Relaxed structures from a DFT study of the reaction Si (adatom) + Sb (top layer) → Si (top layer) + Sb (adatom) (an adatom's exchange into the top layer) on clean Si(001)-2×1, with its top layer of Sb

They can include metastable forms and reference structures, such as a clean host or a free molecule. Learned potentials proposed many of the starting structures, and made any amorphous part.

A slab (H32Sb16Si97), relaxed in r2SCAN+rVV10 with the first 64 atoms held:
145
Lattice="15.3748 0 0 0 15.3748 0 0 0 22.5" pbc="T T F"
H 1.922 0.789 6
H 5.766 0.789 6
H 9.609 0.789 6
H 13.453 0.789 6
H 1.922 3.055 6
H 5.766 3.055 6
H 9.609 3.055 6
H 13.453 3.055 6
H 1.922 4.633 6
H 5.766 4.633 6
H 9.609 4.633 6
H 13.453 4.633 6
H 1.922 6.899 6
H 5.766 6.899 6
H 9.609 6.899 6
H 13.453 6.899 6
H 1.922 8.476 6
H 5.766 8.476 6
H 9.609 8.476 6
H 13.453 8.476 6
H 1.922 10.742 6
H 5.766 10.742 6
H 9.609 10.742 6
H 13.453 10.742 6
H 1.922 12.32 6
H 5.766 12.32 6
H 9.609 12.32 6
H 13.453 12.32 6
H 1.922 14.586 6
H 5.766 14.586 6
H 9.609 14.586 6
H 13.453 14.586 6
Si 1.922 1.922 6.968
Si 5.766 1.922 6.968
Si 9.609 1.922 6.968
Si 13.453 1.922 6.968
Si 1.922 5.766 6.968
Si 5.766 5.766 6.968
Si 9.609 5.766 6.968
Si 13.453 5.766 6.968
Si 1.922 9.609 6.968
Si 5.766 9.609 6.968
Si 9.609 9.609 6.968
Si 13.453 9.609 6.968
Si 1.922 13.453 6.968
Si 5.766 13.453 6.968
Si 9.609 13.453 6.968
Si 13.453 13.453 6.968
Si 0 1.922 8.327
Si 3.844 1.922 8.327
Si 7.687 1.922 8.327
Si 11.531 1.922 8.327
Si 0 5.766 8.327
Si 3.844 5.766 8.327
Si 7.687 5.766 8.327
Si 11.531 5.766 8.327
Si 0 9.609 8.327
Si 3.844 9.609 8.327
Si 7.687 9.609 8.327
Si 11.531 9.609 8.327
Si 0 13.453 8.327
Si 3.844 13.453 8.327
Si 7.687 13.453 8.327
Si 11.531 13.453 8.327
Si 3.872 0.001 9.683
Si 7.658 0 9.684
Si 11.56 0 9.684
Si 15.347 0.001 9.683
Si 3.864 3.839 9.674
Si 7.669 3.846 9.69
Si 11.549 3.846 9.69
Si 15.354 3.839 9.674
Si 3.871 7.688 9.684
Si 7.659 7.689 9.687
Si 11.56 7.689 9.687
Si 15.348 7.688 9.683
Si 3.865 11.535 9.675
Si 7.672 11.526 9.693
Si 11.547 11.526 9.693
Si 15.354 11.535 9.675
Si 1.922 0.001 10.969
Si 1.921 3.845 10.969
Si 9.609 3.869 11.009
Si 1.922 7.687 10.972
Si 9.609 7.696 10.978
Si 1.922 11.53 10.97
Si 9.609 11.496 11.019
Si 9.609 15.372 10.968
Si 5.764 0.002 11.114
Si 13.454 0.002 11.114
Si 5.755 3.829 11.089
Si 13.463 3.829 11.09
Si 5.764 7.687 11.116
Si 13.455 7.686 11.115
Si 5.758 11.546 11.091
Si 13.461 11.546 11.091
Si 1.922 1.923 12.289
Si 9.609 1.922 12.296
Si 1.921 5.765 12.294
Si 9.609 5.81 12.34
Si 1.922 9.609 12.293
Si 9.61 13.449 12.296
Si 1.922 13.453 12.289
Si 9.61 9.563 12.379
Si 5.763 1.923 12.51
Si 13.456 1.923 12.51
Si 5.75 5.735 12.479
Si 13.468 5.736 12.48
Si 5.737 9.638 12.482
Si 13.482 9.638 12.481
Si 5.763 13.455 12.507
Si 13.457 13.455 12.507
Si 0.11 1.924 13.743
Si 3.734 1.924 13.743
Si 7.793 1.921 13.746
Si 11.425 1.922 13.745
Si 7.745 5.748 13.738
Si 11.473 5.748 13.739
Si 0.103 5.765 13.739
Si 3.74 5.764 13.738
Si 0.11 9.608 13.746
Si 3.734 9.608 13.747
Si 7.79 13.447 13.742
Si 11.43 13.449 13.742
Si 0.11 13.452 13.742
Si 3.734 13.452 13.742
Si 7.722 9.624 13.774
Si 11.497 9.624 13.773
Sb 0.446 0 15.424
Sb 3.398 0 15.424
Sb 0.446 3.846 15.425
Sb 3.397 3.846 15.425
Sb 8.137 3.845 15.432
Sb 11.082 3.845 15.432
Sb 7.385 7.65 15.421
Sb 0.431 7.684 15.426
Sb 3.412 7.683 15.426
Sb 11.822 7.652 15.423
Sb 0.447 11.531 15.427
Sb 3.398 11.531 15.427
Sb 8.134 15.37 15.428
Sb 11.085 15.371 15.427
Sb 8.15 11.542 15.473
Sb 11.075 11.544 15.471
Si 9.601 8.707 16.251

A slab (H32Sb16Si97), relaxed in r2SCAN+rVV10 with the first 64 atoms held:
145
Lattice="15.3748 0 0 0 15.3748 0 0 0 25" pbc="T T F"
H 1.922 0.789 6
H 5.766 0.789 6
H 9.609 0.789 6
H 13.453 0.789 6
H 1.922 3.055 6
H 5.766 3.055 6
H 9.609 3.055 6
H 13.453 3.055 6
H 1.922 4.633 6
H 5.766 4.633 6
H 9.609 4.633 6
H 13.453 4.633 6
H 1.922 6.899 6
H 5.766 6.899 6
H 9.609 6.899 6
H 13.453 6.899 6
H 1.922 8.476 6
H 5.766 8.476 6
H 9.609 8.476 6
H 13.453 8.476 6
H 1.922 10.742 6
H 5.766 10.742 6
H 9.609 10.742 6
H 13.453 10.742 6
H 1.922 12.32 6
H 5.766 12.32 6
H 9.609 12.32 6
H 13.453 12.32 6
H 1.922 14.586 6
H 5.766 14.586 6
H 9.609 14.586 6
H 13.453 14.586 6
Si 1.922 1.922 6.968
Si 5.766 1.922 6.968
Si 9.609 1.922 6.968
Si 13.453 1.922 6.968
Si 1.922 5.766 6.968
Si 5.766 5.766 6.968
Si 9.609 5.766 6.968
Si 13.453 5.766 6.968
Si 1.922 9.609 6.968
Si 5.766 9.609 6.968
Si 9.609 9.609 6.968
Si 13.453 9.609 6.968
Si 1.922 13.453 6.968
Si 5.766 13.453 6.968
Si 9.609 13.453 6.968
Si 13.453 13.453 6.968
Si 0 1.922 8.327
Si 3.844 1.922 8.327
Si 7.687 1.922 8.327
Si 11.531 1.922 8.327
Si 0 5.766 8.327
Si 3.844 5.766 8.327
Si 7.687 5.766 8.327
Si 11.531 5.766 8.327
Si 0 9.609 8.327
Si 3.844 9.609 8.327
Si 7.687 9.609 8.327
Si 11.531 9.609 8.327
Si 0 13.453 8.327
Si 3.844 13.453 8.327
Si 7.687 13.453 8.327
Si 11.531 13.453 8.327
Si 3.887 0.004 9.694
Si 7.649 0.002 9.69
Si 3.877 3.844 9.69
Si 7.658 3.844 9.687
Si 11.551 3.844 9.677
Si 15.347 3.844 9.675
Si 3.887 7.683 9.694
Si 7.651 7.685 9.691
Si 11.546 7.694 9.67
Si 15.357 7.691 9.676
Si 3.873 11.531 9.687
Si 7.664 11.531 9.688
Si 11.557 11.531 9.687
Si 15.344 11.531 9.688
Si 11.546 15.369 9.67
Si 15.357 15.372 9.676
Si 1.919 3.843 10.966
Si 9.606 3.843 10.97
Si 1.932 7.691 10.97
Si 9.602 7.693 10.967
Si 1.92 11.531 10.974
Si 9.613 11.531 10.982
Si 1.933 15.369 10.969
Si 9.6 15.366 10.964
Si 5.767 3.844 11.133
Si 13.452 3.844 11.088
Si 13.448 7.722 11.068
Si 5.767 11.531 11.118
Si 13.449 11.532 11.121
Si 13.448 15.341 11.068
Si 5.77 0.023 11.158
Si 5.771 7.664 11.158
Si 1.928 1.921 12.286
Si 9.612 1.91 12.274
Si 1.927 5.764 12.288
Si 9.615 5.774 12.279
Si 1.923 9.609 12.298
Si 9.613 9.605 12.301
Si 1.922 13.453 12.299
Si 9.613 13.457 12.301
Si 13.422 1.882 12.429
Si 13.422 5.807 12.428
Si 5.772 9.609 12.524
Si 13.444 9.608 12.513
Si 5.771 13.453 12.524
Si 13.444 13.455 12.514
Si 5.785 1.963 12.583
Si 5.786 5.725 12.583
Si 0.054 1.818 13.65
Si 11.444 1.929 13.698
Si 11.448 5.759 13.705
Si 0.052 5.868 13.65
Si 0.102 9.605 13.744
Si 3.737 9.61 13.75
Si 0.101 13.459 13.746
Si 3.705 1.943 13.797
Si 7.858 1.961 13.801
Si 3.706 5.744 13.797
Si 7.858 5.726 13.804
Si 7.802 9.604 13.756
Si 11.423 9.58 13.762
Si 3.737 13.453 13.751
Si 7.801 13.46 13.756
Si 11.423 13.486 13.763
Si 11.279 3.84 14.992
Sb 0.145 3.841 15.185
Sb 0.414 0.008 15.442
Sb 8.148 0.004 15.444
Sb 0.417 7.681 15.44
Sb 3.379 7.697 15.443
Sb 8.149 7.685 15.444
Sb 0.437 11.531 15.426
Sb 3.389 11.531 15.434
Sb 8.146 11.532 15.434
Sb 11.095 11.533 15.426
Sb 3.379 15.366 15.443
Sb 11.114 0.059 15.451
Sb 3.189 3.843 15.506
Sb 8.53 3.842 15.492
Sb 11.111 7.635 15.45
Sb 13.126 3.771 16.863

A slab (H32Sb16Si97), relaxed in r2SCAN+rVV10 with the first 64 atoms held:
145
Lattice="15.3748 0 0 0 15.3748 0 0 0 25" pbc="T T F"
H 1.922 0.789 6
H 5.766 0.789 6
H 9.609 0.789 6
H 13.453 0.789 6
H 1.922 3.055 6
H 5.766 3.055 6
H 9.609 3.055 6
H 13.453 3.055 6
H 1.922 4.633 6
H 5.766 4.633 6
H 9.609 4.633 6
H 13.453 4.633 6
H 1.922 6.899 6
H 5.766 6.899 6
H 9.609 6.899 6
H 13.453 6.899 6
H 1.922 8.476 6
H 5.766 8.476 6
H 9.609 8.476 6
H 13.453 8.476 6
H 1.922 10.742 6
H 5.766 10.742 6
H 9.609 10.742 6
H 13.453 10.742 6
H 1.922 12.32 6
H 5.766 12.32 6
H 9.609 12.32 6
H 13.453 12.32 6
H 1.922 14.586 6
H 5.766 14.586 6
H 9.609 14.586 6
H 13.453 14.586 6
Si 1.922 1.922 6.968
Si 5.766 1.922 6.968
Si 9.609 1.922 6.968
Si 13.453 1.922 6.968
Si 1.922 5.766 6.968
Si 5.766 5.766 6.968
Si 9.609 5.766 6.968
Si 13.453 5.766 6.968
Si 1.922 9.609 6.968
Si 5.766 9.609 6.968
Si 9.609 9.609 6.968
Si 13.453 9.609 6.968
Si 1.922 13.453 6.968
Si 5.766 13.453 6.968
Si 9.609 13.453 6.968
Si 13.453 13.453 6.968
Si 0 1.922 8.327
Si 3.844 1.922 8.327
Si 7.687 1.922 8.327
Si 11.531 1.922 8.327
Si 0 5.766 8.327
Si 3.844 5.766 8.327
Si 7.687 5.766 8.327
Si 11.531 5.766 8.327
Si 0 9.609 8.327
Si 3.844 9.609 8.327
Si 7.687 9.609 8.327
Si 11.531 9.609 8.327
Si 0 13.453 8.327
Si 3.844 13.453 8.327
Si 7.687 13.453 8.327
Si 11.531 13.453 8.327
Si 3.869 0.006 9.698
Si 15.359 0 9.683
Si 3.871 3.844 9.69
Si 7.654 3.844 9.68
Si 11.556 3.844 9.678
Si 15.352 3.844 9.68
Si 3.869 7.681 9.698
Si 7.654 7.691 9.678
Si 11.555 7.692 9.674
Si 15.359 7.688 9.683
Si 3.873 11.531 9.685
Si 7.662 11.531 9.689
Si 11.559 11.531 9.686
Si 15.345 11.531 9.687
Si 7.653 15.371 9.678
Si 11.555 15.37 9.674
Si 1.92 0.022 11.001
Si 1.92 3.844 10.981
Si 9.604 3.844 10.959
Si 1.921 7.665 11.001
Si 9.603 7.701 10.955
Si 1.922 11.531 10.971
Si 9.614 11.531 10.98
Si 9.603 15.361 10.954
Si 5.773 0.006 11.124
Si 5.768 3.844 11.121
Si 13.455 3.844 11.094
Si 5.774 7.681 11.124
Si 13.453 7.708 11.084
Si 5.766 11.531 11.119
Si 13.45 11.531 11.12
Si 13.454 15.354 11.084
Si 9.599 1.906 12.258
Si 1.918 1.952 12.343
Si 1.918 5.735 12.344
Si 9.601 5.78 12.26
Si 1.923 9.607 12.295
Si 9.613 9.606 12.299
Si 1.923 13.455 12.295
Si 9.612 13.456 12.299
Si 5.786 1.929 12.529
Si 13.447 1.897 12.455
Si 5.786 5.758 12.529
Si 13.446 5.791 12.455
Si 5.767 9.607 12.518
Si 13.451 9.606 12.514
Si 5.767 13.455 12.518
Si 13.451 13.456 12.514
Si 0.046 1.906 13.746
Si 11.431 1.921 13.676
Si 0.045 5.781 13.745
Si 11.433 5.768 13.679
Si 0.107 9.608 13.745
Si 7.798 9.606 13.75
Si 0.107 13.454 13.746
Si 3.735 13.457 13.75
Si 3.763 1.947 13.777
Si 7.829 1.941 13.763
Si 3.763 5.741 13.777
Si 7.829 5.746 13.764
Si 3.735 9.605 13.75
Si 11.425 9.588 13.757
Si 7.798 13.457 13.75
Si 11.426 13.474 13.757
Si 11.079 3.844 14.925
Sb 0.438 -0.001 15.435
Sb 3.39 0.004 15.435
Sb 8.139 0.007 15.433
Sb 11.094 0.052 15.428
Sb 0.144 3.843 15.44
Sb 8.393 3.843 15.445
Sb 11.094 7.637 15.43
Sb 0.438 7.688 15.435
Sb 3.39 7.683 15.435
Sb 8.14 7.681 15.433
Sb 0.444 11.531 15.43
Sb 3.395 11.531 15.431
Sb 8.138 11.531 15.43
Sb 11.089 11.531 15.43
Sb 3.573 3.844 15.485
Sb 12.854 3.795 16.812

A slab (H32Sb16Si97, net moment 2 μB), relaxed in r2SCAN+rVV10 with the first 64 atoms held:
145
Lattice="15.3748 0 0 0 15.3748 0 0 0 25" pbc="T T F"
H 1.922 0.789 6
H 5.766 0.789 6
H 9.609 0.789 6
H 13.453 0.789 6
H 1.922 3.055 6
H 5.766 3.055 6
H 9.609 3.055 6
H 13.453 3.055 6
H 1.922 4.633 6
H 5.766 4.633 6
H 9.609 4.633 6
H 13.453 4.633 6
H 1.922 6.899 6
H 5.766 6.899 6
H 9.609 6.899 6
H 13.453 6.899 6
H 1.922 8.476 6
H 5.766 8.476 6
H 9.609 8.476 6
H 13.453 8.476 6
H 1.922 10.742 6
H 5.766 10.742 6
H 9.609 10.742 6
H 13.453 10.742 6
H 1.922 12.32 6
H 5.766 12.32 6
H 9.609 12.32 6
H 13.453 12.32 6
H 1.922 14.586 6
H 5.766 14.586 6
H 9.609 14.586 6
H 13.453 14.586 6
Si 1.922 1.922 6.968
Si 5.766 1.922 6.968
Si 9.609 1.922 6.968
Si 13.453 1.922 6.968
Si 1.922 5.766 6.968
Si 5.766 5.766 6.968
Si 9.609 5.766 6.968
Si 13.453 5.766 6.968
Si 1.922 9.609 6.968
Si 5.766 9.609 6.968
Si 9.609 9.609 6.968
Si 13.453 9.609 6.968
Si 1.922 13.453 6.968
Si 5.766 13.453 6.968
Si 9.609 13.453 6.968
Si 13.453 13.453 6.968
Si 0 1.922 8.327
Si 3.844 1.922 8.327
Si 7.687 1.922 8.327
Si 11.531 1.922 8.327
Si 0 5.766 8.327
Si 3.844 5.766 8.327
Si 7.687 5.766 8.327
Si 11.531 5.766 8.327
Si 0 9.609 8.327
Si 3.844 9.609 8.327
Si 7.687 9.609 8.327
Si 11.531 9.609 8.327
Si 0 13.453 8.327
Si 3.844 13.453 8.327
Si 7.687 13.453 8.327
Si 11.531 13.453 8.327
Si 3.872 0.004 9.692
Si 15.352 -0.001 9.682
Si 3.871 3.844 9.687
Si 7.655 3.844 9.68
Si 11.557 3.844 9.68
Si 15.35 3.844 9.68
Si 3.872 7.684 9.692
Si 7.653 7.69 9.68
Si 11.558 7.69 9.678
Si 15.352 7.688 9.682
Si 3.873 11.531 9.685
Si 7.663 11.531 9.689
Si 11.559 11.531 9.686
Si 15.345 11.531 9.687
Si 7.653 15.372 9.68
Si 11.558 15.372 9.678
Si 1.921 0.01 10.983
Si 1.92 3.844 10.975
Si 9.604 3.844 10.961
Si 1.921 7.678 10.983
Si 9.604 7.7 10.956
Si 1.922 11.531 10.971
Si 9.614 11.531 10.98
Si 9.604 15.362 10.956
Si 5.77 0.007 11.125
Si 5.766 3.844 11.118
Si 13.456 3.844 11.101
Si 5.77 7.681 11.125
Si 13.455 7.697 11.1
Si 5.767 11.531 11.117
Si 13.45 11.531 11.121
Si 13.455 15.365 11.1
Si 1.919 1.935 12.314
Si 9.601 1.907 12.262
Si 1.919 5.753 12.314
Si 9.601 5.78 12.262
Si 1.922 9.608 12.293
Si 9.613 9.606 12.299
Si 1.922 13.454 12.293
Si 9.613 13.456 12.299
Si 5.777 1.931 12.529
Si 13.452 1.912 12.483
Si 5.777 5.756 12.529
Si 13.451 5.776 12.483
Si 5.767 9.608 12.517
Si 13.45 9.606 12.516
Si 5.767 13.454 12.517
Si 13.451 13.456 12.516
Si 0.08 1.914 13.746
Si 11.424 1.93 13.696
Si 0.08 5.773 13.746
Si 11.424 5.757 13.697
Si 0.108 9.609 13.745
Si 3.735 9.606 13.747
Si 7.798 9.606 13.749
Si 0.108 13.453 13.745
Si 3.735 13.455 13.747
Si 7.798 13.456 13.749
Si 3.744 1.936 13.761
Si 7.82 1.937 13.756
Si 3.743 5.751 13.761
Si 7.82 5.75 13.756
Si 11.424 9.588 13.759
Si 11.425 13.474 13.759
Si 11.017 3.844 14.953
Sb 0.442 -0.001 15.432
Sb 3.394 0.003 15.431
Sb 8.133 0.008 15.432
Sb 11.087 0.049 15.435
Sb 0.332 3.844 15.437
Sb 8.346 3.844 15.437
Sb 11.087 7.639 15.435
Sb 0.441 7.688 15.432
Sb 3.393 7.684 15.431
Sb 8.133 7.679 15.432
Sb 0.445 11.531 15.429
Sb 3.396 11.531 15.429
Sb 8.137 11.531 15.43
Sb 11.087 11.531 15.43
Sb 3.431 3.844 15.454
Sb 12.719 3.848 16.876
